Relaxed structures: Fm-3m ThP(100) on Fm-3m Cu(100)

5 cells of ThP(100) on 13 of Cu(100), with [031] along [015]; the film is strained by −1.7% and −1.7% in the plane and +0.5% along its normal. The learned potential PET-MAD placed the film on the substrate, for up to three pairs of terminations. DFT then relaxed up to 6 Å on each side of the interface, with the rest of the substrate held and the rest of the film rigid, and the same atoms of each slab alone.

The interface (91 Cu, 20 P and 20 Th atoms), relaxed in r2SCAN+rVV10:
131
Lattice="-7.5718 -5.0479 0 5.0479 -7.5718 0 0 0 35.84" pbc="T T F"
Cu -2.524 -10.097 7.042
Cu 0 -10.097 7.042
Cu -5.048 -7.573 7.042
Cu -2.524 -7.573 7.042
Cu 0 -7.573 7.042
Cu 2.524 -7.573 7.042
Cu -5.048 -5.049 7.042
Cu -2.524 -5.049 7.042
Cu 0 -5.049 7.042
Cu 2.524 -5.049 7.042
Cu -2.524 -2.525 7.042
Cu 0 -2.525 7.042
Cu 0 -0.001 7.042
Cu -1.263 -11.359 8.759
Cu -3.787 -8.835 8.759
Cu -1.263 -8.835 8.759
Cu 1.261 -8.835 8.759
Cu -6.31 -6.311 8.759
Cu -3.787 -6.311 8.759
Cu -1.263 -6.311 8.759
Cu 1.261 -6.311 8.759
Cu 3.785 -6.311 8.759
Cu -3.787 -3.787 8.759
Cu -1.263 -3.787 8.759
Cu 1.261 -3.787 8.759
Cu -1.263 -1.263 8.759
Cu -2.523 -10.095 10.537
Cu 0.001 -10.095 10.537
Cu -5.047 -7.571 10.537
Cu -2.523 -7.571 10.537
Cu 0.001 -7.571 10.537
Cu 2.525 -7.571 10.537
Cu -7.571 -5.047 10.537
Cu -5.047 -5.047 10.537
Cu -2.523 -5.047 10.537
Cu 0.001 -5.047 10.537
Cu 2.525 -5.047 10.537
Cu -2.523 -2.523 10.537
Cu 0.001 -2.523 10.537
Cu -1.262 -11.358 12.291
Cu -3.786 -8.834 12.291
Cu -1.262 -8.834 12.291
Cu 1.262 -8.834 12.291
Cu -6.31 -6.31 12.291
Cu -3.786 -6.31 12.291
Cu -1.262 -6.31 12.291
Cu 1.262 -6.31 12.291
Cu 3.786 -6.31 12.291
Cu -3.786 -3.786 12.291
Cu -1.262 -3.786 12.291
Cu 1.262 -3.786 12.291
Cu -1.262 -1.262 12.291
Cu -2.53 -10.102 14.074
Cu -0.006 -10.098 14.07
Cu -5.046 -7.578 14.07
Cu -2.517 -7.589 14.07
Cu 0.006 -7.571 14.07
Cu 2.53 -7.565 14.074
Cu 5.041 -7.566 14.073
Cu -5.065 -5.054 14.07
Cu 2.531 -5.054 14.074
Cu -2.524 -5.048 14.067
Cu 0.018 -5.04 14.07
Cu -2.531 -2.506 14.07
Cu -0.001 -2.518 14.07
Cu -1.301 -11.352 15.836
Cu -3.792 -8.872 15.838
Cu -3.785 -6.315 15.814
Cu -1.255 -6.308 15.813
Cu 1.299 -6.317 15.837
Cu -3.79 -3.787 15.815
Cu -1.264 -3.78 15.814
Cu -1.255 -1.225 15.834
Cu -1.225 -8.856 15.868
Cu 1.225 -8.813 15.869
Cu -6.331 -6.346 15.869
Cu 3.787 -6.308 15.94
Cu 1.284 -3.748 15.868
Cu -2.519 -7.548 17.416
Cu -5.024 -5.05 17.421
Cu -0.024 -5.046 17.42
Cu -2.523 -2.547 17.426
Cu -2.499 -10.069 17.694
Cu -0.031 -10.142 17.72
Cu -4.998 -7.601 17.731
Cu 2.501 -7.6 17.677
Cu 0.031 -7.526 17.734
Cu -7.547 -5.07 17.687
Cu 2.494 -5.022 17.685
Cu -0.043 -2.492 17.723
Cu -2.526 -5.049 17.872
P -1.038 -10.555 19.967
P -4.612 -8.575 19.982
P 0.976 -7.103 19.985
P -0.493 -1.512 19.969
Th -1.819 -7.823 20.075
Th 3.757 -6.307 20.128
Th -5.333 -5.777 20.076
Th 0.227 -4.308 20.077
Th -3.288 -2.263 20.078
P -2.551 -5.043 20.209
Th -1.04 -10.595 22.98
Th -4.573 -8.578 22.984
P -1.795 -7.82 22.993
Th 0.982 -7.063 22.985
P 3.757 -6.305 23.02
P -5.33 -5.801 22.994
P 0.224 -4.285 22.994
P -3.311 -2.266 22.994
Th -0.532 -1.508 22.981
Th -2.553 -5.043 23.058
P -1.039 -10.598 25.947
P -4.573 -8.579 25.947
Th -1.795 -7.82 25.936
P 0.98 -7.064 25.947
Th 3.757 -6.305 25.936
Th -5.329 -5.801 25.936
P -2.554 -5.045 25.947
Th 0.224 -4.286 25.936
Th -3.31 -2.267 25.936
P -0.535 -1.512 25.947
Th -1.039 -10.604 28.745
Th -4.572 -8.585 28.745
Th 0.98 -7.071 28.745
Th -2.553 -5.052 28.745
Th -0.534 -1.518 28.745
P -1.796 -7.827 28.951
P 3.756 -6.313 28.951
P -5.33 -5.808 28.951
P 0.223 -4.294 28.951
P -3.311 -2.274 28.951

The strained slab of Fm-3m ThP(100) alone (20 P and 20 Th atoms), relaxed in r2SCAN+rVV10:
40
Lattice="-7.5718 -5.0479 0 5.0479 -7.5718 0 0 0 22.4" pbc="T T F"
P -1.037 -10.595 6.697
P -4.571 -8.576 6.697
P 0.982 -7.061 6.697
P -2.552 -5.042 6.697
P -0.533 -1.509 6.697
Th -1.795 -7.818 6.921
Th 3.758 -6.304 6.921
Th -5.328 -5.799 6.921
Th 0.224 -4.284 6.921
Th -3.309 -2.265 6.921
Th -1.038 -10.592 9.73
Th -4.572 -8.573 9.731
P -1.795 -7.815 9.739
Th 0.981 -7.059 9.731
P 3.757 -6.301 9.739
P -5.328 -5.796 9.739
Th -2.552 -5.039 9.731
P 0.224 -4.282 9.739
P -3.309 -2.263 9.739
Th -0.533 -1.506 9.731
P -1.039 -10.59 12.665
P -4.573 -8.571 12.665
Th -1.795 -7.812 12.654
P 0.98 -7.057 12.665
Th 3.757 -6.298 12.654
Th -5.329 -5.793 12.654
P -2.554 -5.038 12.665
Th 0.224 -4.279 12.654
Th -3.31 -2.26 12.654
P -0.535 -1.504 12.665
Th -1.039 -10.597 15.463
Th -4.572 -8.578 15.463
Th 0.98 -7.063 15.463
Th -2.553 -5.044 15.463
Th -0.534 -1.511 15.463
P -1.796 -7.82 15.668
P 3.756 -6.305 15.668
P -5.33 -5.801 15.668
P 0.223 -4.286 15.668
P -3.311 -2.267 15.668
